Relaxed structures from a DFT study of interstitial C near the interface of SiO2 on 4H-SiC(1-100)

They can include metastable forms and reference structures, such as a clean host or a free molecule. Learned potentials proposed many of the starting structures, and made any amorphous part.

A periodic cell (C81H4O69Si112), relaxed in r2SCAN:
266
Lattice="12.3112 0 0 0 10.0772 0 -0.1149 0.7693 25.09" pbc="T T T"
Si 7.628 5.185 0.191
Si 4.533 5.3 0.175
C 7.766 7.091 0.2
C 1.493 7.205 0.232
C 4.61 7.214 0.15
H 3.038 10.057 0.176
Si 1.483 5.314 0.313
Si 10.751 5.164 0.352
C 10.747 7.057 0.371
Si 6.098 2.715 1.143
Si 3.031 2.806 1.133
C 6.078 4.6 1.057
C 9.155 4.564 1.133
Si 3.059 7.787 1.125
Si 6.166 7.796 1.05
Si 9.186 2.72 1.232
Si 12.296 2.673 1.165
C 12.302 4.559 1.175
C 3.038 4.7 1.186
Si 9.216 7.782 1.195
Si 12.284 7.783 1.181
C 3.046 9.655 1.199
C 6.169 9.679 1.161
C 9.194 9.678 1.182
C 12.236 9.662 1.196
Si 1.501 0.219 2.045
Si 4.595 0.228 2.026
C 1.53 2.111 2.039
C 4.555 2.127 2.014
Si 7.666 0.215 2.093
Si 10.724 0.21 2.1
C 7.634 2.111 2.076
C 10.743 2.105 2.081
Si 6.11 5.244 2.877
Si 9.179 5.238 2.917
Si 12.279 5.226 2.945
Si 3.045 5.277 2.947
C 6.148 7.143 2.852
C 9.206 7.135 2.947
C 12.284 7.128 2.941
C 3.053 7.165 2.916
Si 1.512 2.732 3.823
Si 4.572 2.737 3.808
Si 7.647 2.734 3.839
Si 10.736 2.73 3.845
C 1.505 4.621 3.833
C 4.585 4.628 3.808
C 7.643 4.622 3.804
C 10.723 4.617 3.819
Si 1.511 7.774 3.821
Si 4.602 7.78 3.782
Si 7.662 7.764 3.811
Si 10.745 7.759 3.835
C 1.499 9.662 3.825
C 4.595 9.668 3.808
C 10.731 9.649 3.859
C 7.665 9.652 3.851
Si 3.047 0.211 4.704
Si 6.122 0.217 4.716
Si 9.197 0.212 4.742
Si 12.277 0.21 4.726
C 3.046 2.106 4.712
C 6.11 2.111 4.71
C 9.191 2.11 4.736
C 12.279 2.107 4.717
Si 1.491 5.252 5.6
Si 4.583 5.257 5.583
Si 7.653 5.257 5.586
Si 10.727 5.253 5.598
C 1.504 7.148 5.602
C 7.662 7.149 5.588
C 10.738 7.145 5.608
C 4.594 7.154 5.572
Si 3.041 2.73 6.488
Si 6.117 2.74 6.483
Si 9.191 2.738 6.516
Si 12.268 2.732 6.49
C 3.031 4.62 6.466
C 6.118 4.627 6.471
C 9.194 4.626 6.488
C 12.259 4.622 6.493
Si 3.05 7.773 6.477
Si 6.129 7.779 6.474
Si 9.2 7.777 6.489
Si 12.273 7.768 6.5
C 3.043 9.661 6.485
C 6.126 9.666 6.49
C 9.198 9.668 6.515
C 12.272 9.656 6.502
Si 7.657 0.235 7.391
C 1.49 2.102 7.367
C 4.591 2.107 7.368
C 7.641 2.13 7.406
C 10.74 2.114 7.404
Si 1.499 10.285 7.38
Si 4.586 10.293 7.367
Si 10.741 10.293 7.403
Si 3.017 5.248 8.233
Si 6.118 5.264 8.239
C 6.141 7.157 8.248
Si 12.248 5.248 8.276
Si 9.196 5.261 8.267
C 3.049 7.146 8.26
C 12.264 7.14 8.282
C 9.203 7.157 8.263
Si 1.476 2.716 9.137
Si 4.59 2.728 9.139
C 1.472 4.606 9.142
C 4.555 4.615 9.074
C 7.655 4.649 9.143
Si 4.611 7.776 9.133
Si 7.676 7.815 9.143
C 4.594 9.659 9.137
Si 10.74 2.736 9.191
Si 7.636 2.756 9.204
C 10.716 4.627 9.205
Si 1.501 7.759 9.153
Si 10.725 7.77 9.182
C 1.49 9.646 9.16
C 7.661 9.693 9.162
C 10.745 9.66 9.183
C 3.034 2.059 9.94
C 9.189 2.102 10.034
Si 3.046 10.239 10.02
C -0.029 2.115 10.114
C 6.097 2.141 10.14
Si -0.033 10.287 10.092
Si 6.114 10.305 10.054
Si 9.21 10.298 10.064
Si 4.51 5.254 10.814
Si 1.453 5.233 10.92
Si 7.7 5.406 10.868
C 1.5 7.121 10.93
C 4.63 7.144 10.9
C 7.728 7.258 10.919
Si 10.714 5.259 11.013
C 10.716 7.153 10.983
Si 2.997 2.679 11.647
C 6.111 4.916 11.616
C 3.009 4.575 11.736
Si 9.191 2.686 11.797
C 9.121 4.575 11.823
Si 3.084 7.695 11.765
Si -0.04 7.766 11.813
Si 6.174 7.775 11.842
C 3.038 9.55 11.792
C 6.118 9.662 11.811
Si -0.043 2.762 11.934
C 12.245 4.653 11.938
Si 9.21 7.85 11.872
C -0.031 9.631 11.886
C 9.241 9.703 11.858
Si 5.984 2.564 12.042
C 1.557 2.048 12.676
C 4.379 1.975 12.693
C 10.717 2.104 12.722
Si 1.548 10.217 12.698
Si 4.533 10.194 12.704
Si 7.666 10.263 12.714
C 7.685 2.04 12.78
C 6.291 4.199 12.751
Si 10.766 10.313 12.806
O 3.293 6.921 13.215
O 9 4.856 13.279
O 12.21 7.11 13.317
Si 2.989 5.332 13.446
O 6.409 7.411 13.467
O 8.995 7.519 13.491
Si 0.062 5.513 13.629
H 10.649 2.496 13.745
Si 7.634 4.193 13.941
O 2.02 2.533 13.992
H 4.582 9.682 14.089
O 7.824 2.563 14.152
Si 3.663 2.75 14.192
O 1.555 5.272 14.181
O 7.619 9.635 14.219
O 1.74 9.697 14.222
O 3.949 4.375 14.356
Si 7.679 8.007 14.352
O 10.861 9.85 14.377
O 11.397 5.088 14.841
O 7.14 4.948 15.263
O 4.131 2.065 15.549
O 2.829 7.705 15.735
Si 1.792 8.963 15.66
Si 11.227 9.4 15.895
O 7.702 7.73 15.954
O 0.265 8.49 15.955
Si 11.285 4.647 16.389
O 5.128 6.355 16.374
O 11.023 3.049 16.459
Si 6.189 5.128 16.567
O 9.986 8.657 16.574
O 2.312 10.061 16.745
O 11.558 0.576 16.844
Si 4.044 7.477 16.804
Si 4.178 2.825 16.978
O 5.494 3.736 17.008
O 9.977 5.35 17.028
O 2.953 3.874 17.148
O 4.661 8.987 17.084
O 0.381 4.916 17.199
Si 8.56 8.323 17.247
Si 11.715 2.009 17.491
O 0.953 2.414 17.719
O 7.242 5.364 17.742
Si 3.615 10.105 17.721
Si 1.511 3.93 17.865
O 4.17 1.537 17.973
O 7.808 9.609 17.954
Si 8.793 5.532 18.128
O 3.333 7.029 18.198
O 8.813 7.159 18.384
O 11.059 2.139 18.957
O 9.017 4.348 19.235
O 3.201 9.522 19.177
O 1.786 4.335 19.401
Si 3.363 7.945 19.542
Si 8.044 10.187 19.491
O 9.622 9.79 19.61
O 7.916 1.773 19.783
O 4.838 7.732 20.155
O 11.71 8.127 20.325
Si 8.6 3.217 20.36
O 2.1 7.527 20.437
O 7.034 9.296 20.459
Si 11.305 2.127 20.561
Si 10.699 9.35 20.729
Si 1.198 4.328 20.904
O 11.583 10.679 21.043
O 0.211 3.058 21.058
O 0.373 5.718 21.104
Si 0.624 7.322 21.064
Si 6.129 8.053 21.068
O 9.921 2.716 21.157
O 6.957 6.664 21.249
O 7.808 4.158 21.464
O 9.691 8.961 21.925
O 2.446 4.144 21.956
Si 7.819 5.634 22.174
O 9.257 6.418 22.364
O 5.503 8.353 22.525
O 0.639 7.925 22.551
Si 9.387 7.894 23.065
O 2.944 8.985 23.107
Si 2.749 4.52 23.499
Si 1.411 8.813 23.636
Si 4.482 8.945 23.606
O 7.316 5.472 23.721
O 0.772 10.326 23.688
O 4.972 10.511 23.734
O 4.099 5.433 23.757
O 7.647 0.921 23.861
O 10.495 0.889 23.891
O 1.463 5.437 23.906
O 8.01 8.255 23.896
H 10.694 5.509 24.035
O 10.664 8.141 24.041
Si 6.172 1.139 24.556
Si 11.984 1.058 24.567
Si 9.072 1.228 24.602
O 2.862 3.276 24.578
O -0.094 2.678 24.774
O 5.958 2.749 24.753
O 9.081 2.85 24.82

A periodic cell (C81H4O69Si112, charge -2), relaxed in r2SCAN:
266
Lattice="12.3112 0 0 0 10.0772 0 -0.1149 0.7693 25.09" pbc="T T T"
Si 7.628 5.151 0.155
Si 4.526 5.268 0.174
C 7.761 7.059 0.208
C 4.601 7.181 0.168
H 3.033 10.013 0.182
Si 1.477 5.281 0.324
C 1.487 7.171 0.253
Si 10.75 5.132 0.351
C 10.742 7.024 0.384
C 6.08 4.564 1.041
Si 6.097 2.682 1.141
Si 3.027 2.772 1.123
C 9.152 4.529 1.126
Si 3.054 7.749 1.141
Si 6.163 7.757 1.06
Si 12.295 2.639 1.168
Si 9.184 2.686 1.232
C 12.299 4.524 1.183
C 3.035 4.664 1.19
Si 9.211 7.742 1.208
Si 12.279 7.747 1.196
C 3.042 9.617 1.207
C 6.167 9.642 1.167
C 9.189 9.639 1.187
C 12.233 9.627 1.201
Si 1.498 0.181 2.05
Si 4.593 0.19 2.029
C 1.53 2.074 2.036
C 4.551 2.089 2.007
Si 7.663 0.175 2.098
Si 10.721 0.171 2.104
C 7.633 2.073 2.073
C 10.742 2.067 2.078
Si 6.115 5.202 2.873
Si 9.18 5.196 2.917
C 3.054 7.124 2.926
C 6.15 7.102 2.858
Si 3.048 5.235 2.954
Si 12.283 5.186 2.958
C 9.208 7.092 2.956
C 12.286 7.087 2.953
Si 1.516 2.691 3.825
Si 4.572 2.694 3.805
Si 7.651 2.689 3.837
Si 10.741 2.687 3.843
C 1.515 4.58 3.846
C 4.589 4.585 3.806
C 7.645 4.577 3.802
C 10.727 4.574 3.82
Si 1.513 7.731 3.834
Si 4.604 7.736 3.791
Si 7.664 7.718 3.821
Si 10.747 7.715 3.848
C 1.5 9.62 3.826
C 4.595 9.625 3.808
C 7.667 9.607 3.852
C 10.735 9.605 3.859
Si 3.049 0.168 4.708
Si 6.123 0.169 4.719
Si 9.201 0.163 4.745
Si 12.279 0.167 4.732
C 3.047 2.065 4.707
C 6.112 2.063 4.697
C 9.199 2.061 4.723
C 12.283 2.064 4.714
Si 1.51 5.207 5.625
Si 4.592 5.208 5.592
Si 7.659 5.206 5.594
Si 10.736 5.205 5.606
C 1.511 7.103 5.61
C 4.598 7.105 5.572
C 7.667 7.098 5.593
C 10.745 7.096 5.614
Si 3.047 2.687 6.488
Si 6.125 2.684 6.474
Si 9.206 2.684 6.505
Si 12.276 2.687 6.495
C 3.056 4.577 6.502
C 6.122 4.571 6.469
C 9.204 4.574 6.485
C 12.273 4.576 6.496
Si 3.058 7.723 6.488
Si 6.133 7.724 6.484
Si 9.206 7.722 6.504
Si 12.279 7.722 6.514
C 3.046 9.613 6.48
C 6.128 9.612 6.484
C 9.209 9.61 6.508
C 12.279 9.611 6.501
C 4.592 2.059 7.343
C 1.498 2.062 7.364
C 7.661 2.057 7.363
C 10.749 2.064 7.399
Si 1.506 10.243 7.385
Si 4.588 10.241 7.37
Si 7.667 10.24 7.388
Si 10.746 10.242 7.409
C 6.141 7.092 8.243
Si 3.062 5.202 8.302
Si 6.128 5.2 8.251
Si 9.209 5.204 8.277
Si 12.268 5.202 8.287
C 3.059 7.098 8.262
C 9.209 7.097 8.271
C 12.272 7.096 8.289
Si 1.49 2.679 9.144
Si 4.607 2.684 9.112
Si 7.664 2.68 9.147
C 7.66 4.567 9.107
Si 4.616 7.71 9.147
C 4.593 9.598 9.126
C 7.67 9.604 9.148
Si 10.748 2.685 9.2
C 1.493 4.569 9.159
C 4.618 4.571 9.181
C 10.74 4.577 9.196
Si 1.513 7.722 9.157
Si 7.67 7.72 9.168
Si 10.726 7.721 9.204
C 1.501 9.611 9.155
C 10.752 9.61 9.178
C 3.055 2.029 9.923
C 9.195 2.029 10.022
C 6.12 2.056 10.002
Si 3.058 10.208 10.025
Si 6.128 10.245 10.023
C -0.014 2.081 10.114
Si 9.203 10.227 10.069
Si -0.027 10.252 10.089
Si 1.488 5.218 10.942
Si 7.654 5.204 10.876
C 1.517 7.108 10.923
C 4.644 7.09 10.909
C 7.669 7.104 10.931
Si 4.681 5.2 11.018
Si 10.738 5.223 11.009
C 10.707 7.118 11.001
Si 3.048 2.686 11.626
C 9.163 4.491 11.717
Si 9.201 2.625 11.805
Si 6.1 2.669 11.793
C 3.047 4.573 11.751
Si -0.031 7.748 11.804
Si 3.105 7.679 11.778
Si 6.144 7.766 11.829
C 3.061 9.551 11.806
C 6.122 9.643 11.761
C 9.208 9.644 11.847
Si -0.017 2.744 11.949
C 6.249 4.539 11.921
Si 9.148 7.761 11.927
C -0.023 9.61 11.866
C -0.043 4.641 11.959
C 1.616 2.042 12.648
C 4.518 2.065 12.599
C 7.615 2.058 12.724
C 10.739 2.053 12.714
Si 1.551 10.217 12.693
Si 4.594 10.248 12.666
Si 7.628 10.203 12.775
Si 10.741 10.255 12.77
O 8.887 4.805 13.107
O 3.259 6.916 13.232
O -0.017 7.122 13.309
O 6.21 7.335 13.397
Si 3.003 5.32 13.465
O 8.921 7.388 13.497
H 10.648 2.431 13.743
Si 7.35 4.505 13.69
Si 0.082 5.531 13.674
O 2.132 2.514 13.947
O 7.362 2.845 13.958
Si 3.781 2.761 14.129
O 7.527 9.383 14.133
H 4.61 9.794 14.069
O 1.577 5.216 14.201
O 1.651 9.76 14.237
O 4.044 4.388 14.305
O 10.787 9.766 14.315
Si 7.522 7.587 14.464
O 11.404 5.256 14.901
C 7.325 5.627 15.169
O 4.203 2.064 15.491
Si 1.666 9.072 15.699
O 2.659 7.798 15.752
Si 11.135 9.503 15.877
O 8.534 5.314 15.983
O 0.155 8.568 16.004
O 7.521 8.021 16.059
O 4.812 6.392 16.327
O 11.092 3.254 16.47
Si 11.381 4.859 16.491
Si 6.088 5.382 16.541
O 11.63 0.788 16.565
O 9.877 8.957 16.663
O 5.597 3.819 16.805
Si 3.873 7.575 16.808
O 2.237 10.171 16.766
Si 4.308 2.89 16.89
O 3.077 3.919 17.106
O 0.606 5.035 17.097
O 4.557 9.059 17.053
Si 8.449 8.473 17.282
Si 11.779 2.132 17.384
O 10.373 5.576 17.471
O 1.013 2.516 17.688
Si 8.646 5.605 17.695
Si 3.583 10.221 17.693
Si 1.634 4.01 17.803
O 4.235 1.617 17.913
O 6.929 5.689 17.861
O 7.691 9.736 18.043
O 3.195 7.186 18.24
O 8.748 7.221 18.252
O 11.12 2.039 18.849
O 8.727 4.28 18.836
O 3.197 9.689 19.185
O 1.897 4.393 19.362
Si 7.964 10.283 19.545
Si 3.317 8.111 19.559
O 9.542 9.87 19.677
O 7.816 1.84 19.811
Si 8.527 3.346 20.118
O 4.782 7.85 20.182
Si 11.274 2.218 20.44
O 11.681 8.246 20.386
O 2.067 7.738 20.497
O 6.982 9.394 20.557
Si 1.221 4.383 20.819
Si 10.644 9.458 20.765
O 9.905 2.923 20.904
O 0.204 3.136 20.932
O 0.42 5.79 21.023
O 11.492 0.734 21.086
Si 0.598 7.402 21.06
Si 6.097 8.117 21.076
O 7.824 4.272 21.321
O 6.939 6.746 21.252
O 2.419 4.157 21.939
O 9.677 9.042 21.992
Si 7.822 5.686 22.103
O 9.258 6.468 22.347
O 0.603 7.878 22.602
O 5.483 8.332 22.565
Si 9.379 7.922 23.072
O 2.923 8.96 23.14
Si 2.727 4.504 23.48
Si 4.462 8.921 23.629
O 7.34 5.469 23.675
Si 1.392 8.777 23.657
O 0.765 10.296 23.7
O 4.079 5.415 23.755
O 4.942 10.493 23.76
O 7.636 0.89 23.869
O 10.488 0.866 23.907
O 1.444 5.412 23.917
O 8.005 8.263 23.924
H 10.697 5.49 24.03
O 10.654 8.132 24.065
Si 11.977 1.028 24.572
Si 6.162 1.106 24.562
Si 9.06 1.192 24.608
O 2.852 3.257 24.564
O -0.094 2.647 24.777
O 5.954 2.716 24.753
O 9.071 2.814 24.822

A periodic cell (C81H4O69Si112, charge -2), relaxed in r2SCAN:
266
Lattice="12.3112 0 0 0 10.0772 0 -0.1149 0.7693 25.09" pbc="T T T"
C 4.605 7.203 0.149
Si 7.628 5.17 0.191
Si 4.53 5.289 0.182
C 7.765 7.077 0.193
C 1.486 7.191 0.223
H 3.03 10.045 0.171
Si 1.478 5.3 0.316
Si 10.747 5.15 0.358
C 10.745 7.042 0.372
Si 6.093 2.704 1.143
Si 3.025 2.794 1.139
C 6.075 4.589 1.052
C 9.152 4.551 1.133
Si 3.051 7.776 1.125
Si 6.162 7.784 1.051
Si 9.181 2.707 1.23
Si 12.291 2.659 1.161
C 12.299 4.545 1.173
C 3.032 4.689 1.187
Si 9.211 7.769 1.194
Si 12.28 7.77 1.184
C 3.038 9.645 1.193
C 12.229 9.648 1.189
C 6.163 9.668 1.158
C 9.187 9.665 1.177
Si 1.493 0.208 2.045
Si 4.587 0.217 2.027
C 1.521 2.1 2.033
C 4.549 2.116 2.009
Si 7.659 0.203 2.095
Si 10.717 0.198 2.099
C 7.628 2.099 2.069
C 10.738 2.093 2.072
C 6.139 7.133 2.847
Si 6.103 5.232 2.881
Si 9.17 5.227 2.922
Si 12.27 5.215 2.95
C 9.195 7.124 2.941
C 12.274 7.117 2.938
C 3.041 7.156 2.911
Si 3.034 5.267 2.954
Si 1.499 2.724 3.825
Si 4.562 2.728 3.809
Si 7.639 2.724 3.838
Si 10.728 2.721 3.843
C 1.494 4.614 3.833
C 4.575 4.619 3.804
C 7.635 4.611 3.8
C 10.715 4.608 3.814
Si 10.731 7.749 3.839
Si 1.498 7.765 3.826
Si 4.59 7.77 3.786
Si 7.651 7.752 3.817
C 7.656 9.641 3.845
C 1.486 9.654 3.818
C 4.584 9.659 3.802
C 10.721 9.638 3.851
Si 3.033 0.205 4.703
Si 6.111 0.206 4.718
Si 9.188 0.201 4.745
Si 12.263 0.204 4.728
C 3.031 2.1 4.699
C 6.1 2.1 4.696
C 9.186 2.099 4.722
C 12.266 2.101 4.713
Si 1.475 5.246 5.612
Si 4.57 5.248 5.592
Si 7.642 5.244 5.595
Si 10.712 5.245 5.605
C 1.484 7.143 5.598
C 4.577 7.146 5.566
C 7.644 7.138 5.587
C 10.716 7.136 5.603
Si 3.022 2.73 6.483
Si 6.105 2.729 6.478
Si 9.182 2.729 6.512
Si 12.251 2.731 6.499
C 3.016 4.618 6.464
C 6.106 4.616 6.465
C 9.184 4.618 6.484
C 12.24 4.619 6.499
Si 3.031 7.767 6.481
Si 6.11 7.767 6.485
Si 9.178 7.763 6.505
Si 12.248 7.764 6.502
C 3.024 9.657 6.472
C 6.111 9.654 6.48
C 9.187 9.653 6.507
C 12.254 9.653 6.493
C 4.567 2.104 7.335
C 1.473 2.106 7.36
C 7.639 2.104 7.371
C 10.723 2.112 7.407
Si 1.48 10.289 7.378
Si 4.568 10.291 7.36
Si 7.645 10.287 7.394
Si 10.724 10.29 7.409
Si 3.003 5.248 8.249
C 3.019 7.146 8.248
C 6.108 7.146 8.248
Si 9.178 5.246 8.285
Si 12.225 5.25 8.303
Si 6.097 5.252 8.254
C 9.171 7.142 8.274
C 12.227 7.143 8.27
Si 1.46 2.732 9.145
Si 4.569 2.739 9.112
C 1.454 4.618 9.148
C 4.542 4.624 9.076
C 7.644 4.622 9.119
Si 1.467 7.768 9.138
Si 4.575 7.775 9.147
C 1.468 9.659 9.142
C 4.566 9.656 9.111
Si 7.627 2.738 9.164
Si 10.716 2.74 9.217
C 10.692 4.629 9.232
Si 7.632 7.769 9.181
Si 10.692 7.768 9.192
C 7.653 9.654 9.156
C 10.724 9.661 9.179
C 3.018 2.088 9.927
C 6.086 2.091 10.004
Si 3.027 10.275 10
Si 6.098 10.301 10.011
C -0.046 2.122 10.118
C 9.162 2.108 10.051
Si 9.186 10.302 10.067
Si 12.258 10.295 10.091
Si 1.454 5.257 10.948
Si 4.521 5.266 10.853
Si 7.576 5.272 10.906
C 1.451 7.152 10.885
C 4.588 7.168 10.908
C 7.621 7.169 10.968
C 10.666 7.169 10.99
Si 10.664 5.272 11.073
Si 2.995 2.751 11.645
C 6.026 4.579 11.601
C 3.002 4.623 11.744
Si 3.025 7.752 11.745
C 3.031 9.615 11.748
Si 9.148 2.728 11.844
Si 5.986 2.76 11.803
Si 12.241 7.772 11.804
C 6.101 9.717 11.774
C 9.192 9.719 11.85
C 9.06 4.595 11.885
C 12.232 4.668 11.947
Si 6.107 7.831 11.881
Si 9.137 7.841 11.874
C 12.254 9.635 11.877
Si -0.055 2.774 11.954
C 4.431 2.112 12.64
Si 4.538 10.31 12.639
C 1.551 2.037 12.664
C 10.689 2.102 12.74
C 7.559 2.182 12.725
Si 1.541 10.217 12.671
Si 7.618 10.386 12.688
Si 10.741 10.305 12.806
C 5.985 4.931 13.046
O 3 7.098 13.209
O 8.847 4.793 13.341
O 4.946 5.796 13.336
O 12.209 7.119 13.304
Si 3.257 5.427 13.493
O 8.994 7.57 13.507
O 6.406 7.71 13.516
Si 0.188 5.536 13.627
H 10.631 2.499 13.763
O 2.005 2.393 14.013
H 4.562 9.801 14.026
O 7.528 2.713 14.095
Si 7.311 4.404 14.076
O 1.674 5.299 14.119
Si 3.637 2.695 14.215
O 1.75 9.634 14.181
O 7.713 9.81 14.222
Si 7.715 8.178 14.341
O 10.882 9.809 14.381
O 3.742 4.239 14.605
O 11.522 5.125 14.866
O 4.168 1.91 15.515
Si 1.884 8.872 15.598
O 2.906 7.596 15.739
O 7.74 7.828 15.924
Si 11.297 9.359 15.885
O 0.341 8.452 15.957
Si 6.348 4.915 16.195
O 5.271 6.193 16.341
Si 11.53 4.652 16.396
O 11.192 3.062 16.454
O 10.067 8.638 16.637
Si 4.171 7.308 16.744
O 2.462 9.969 16.664
O 11.639 0.556 16.814
Si 4.386 2.67 16.925
O 5.707 3.577 16.921
O 4.798 8.816 17.03
O 0.673 4.843 17.134
O 7.627 5.149 17.16
O 10.352 5.397 17.22
Si 8.597 8.312 17.232
O 3.196 3.699 17.314
Si 11.835 1.981 17.466
Si 3.775 9.971 17.622
O 1.075 2.333 17.755
O 4.425 1.357 17.906
Si 1.71 3.825 17.878
Si 8.933 5.472 17.996
O 7.844 9.589 17.964
O 3.462 6.887 18.167
O 8.749 7.082 18.322
O 11.136 2.111 18.922
O 3.296 9.417 19.079
O 8.954 4.331 19.182
O 1.865 4.279 19.424
Si 3.426 7.85 19.469
Si 8.061 10.165 19.49
O 9.641 9.775 19.621
O 7.926 1.748 19.787
O 4.865 7.66 20.176
Si 8.611 3.206 20.319
O 11.743 8.115 20.306
O 2.13 7.488 20.361
Si 11.34 2.112 20.525
O 7.051 9.272 20.465
Si 10.73 9.333 20.721
Si 1.234 4.3 20.895
Si 0.668 7.299 21.019
O 11.604 10.668 21.037
O 9.952 2.718 21.094
O 0.235 3.039 21.06
O 0.41 5.696 21.079
Si 6.148 8.026 21.073
O 6.987 6.647 21.267
O 7.843 4.136 21.459
O 9.731 8.931 21.921
O 2.462 4.119 21.972
Si 7.849 5.608 22.175
O 9.286 6.392 22.369
O 0.684 7.903 22.511
O 5.517 8.34 22.529
Si 9.412 7.871 23.063
O 2.949 8.981 23.107
Si 2.751 4.507 23.509
Si 1.414 8.793 23.625
Si 4.488 8.931 23.604
O 7.337 5.447 23.72
O 0.759 10.302 23.676
O 4.973 10.5 23.727
O 4.1 5.423 23.762
O 7.643 0.908 23.858
O 10.488 0.874 23.886
O 1.462 5.424 23.907
O 8.031 8.237 23.888
H 10.693 5.496 24.041
O 10.687 8.121 24.041
Si 11.979 1.04 24.563
Si 6.168 1.127 24.558
Si 9.066 1.215 24.603
O 2.862 3.262 24.583
O 5.953 2.737 24.748
O -0.097 2.66 24.765
O 9.077 2.837 24.814
